Relaxed crystal structures

Li2TaSbO6 (Pnn2), relaxed in r2SCAN:
{"group": "Pnn2", "cell": {"a": 5.181, "b": 4.954, "c": 8.642}, "sites": [["Li", "2a", 0, 0, 0.305], ["Li", "2b", 0.5, 0, 0.6625], ["Sb", "2a", 0, 0, 0.883], ["Ta", "2b", 0.5, 0, 0.0778], ["O", "4c", 0.3526, 0.254, 0.2255], ["O", "4c", 0.323, 0.2021, 0.8982], ["O", "4c", 0.1781, 0.7912, 0.0521]]}

RbLi2TaO4 (Ama2), relaxed in r2SCAN:
{"group": "Ama2", "cell": {"a": 9.03, "b": 9.862, "c": 5.328}, "sites": [["Rb", "4a", 0, 0, 0], ["Ta", "4b", 0.25, 0.1402, 0.4866], ["Li", "8c", 0.113, 0.2939, 0.9896], ["O", "4b", 0.25, 0.1687, 0.8297], ["O", "4b", 0.25, 0.9532, 0.4423], ["O", "8c", 0.0827, 0.2157, 0.3404]]}

KLi2TaO4 (Ama2), relaxed in r2SCAN:
{"group": "Ama2", "cell": {"a": 8.979, "b": 9.544, "c": 5.26}, "sites": [["K", "4a", 0, 0, 0], ["Ta", "4b", 0.25, 0.1382, 0.4671], ["Li", "8c", 0.1134, 0.2902, 0.9696], ["O", "4b", 0.25, 0.1529, 0.8184], ["O", "4b", 0.25, 0.9481, 0.395], ["O", "8c", 0.082, 0.2202, 0.3249]]}

NaLi2TaO4 (Pmn21), relaxed in r2SCAN:
{"group": "Pmn2_1", "cell": {"a": 7.193, "b": 5.482, "c": 5.051}, "sites": [["Li", "4b", 0.2481, 0.331, 0.99], ["Na", "2a", 0.5, 0.7796, 0.9739], ["Ta", "2a", 0, 0.8167, -0.0038], ["O", "4b", 0.2122, 0.665, 0.8703], ["O", "2a", 0, 0.1507, 0.927], ["O", "2a", 0.5, 0.2111, 0.8624]]}
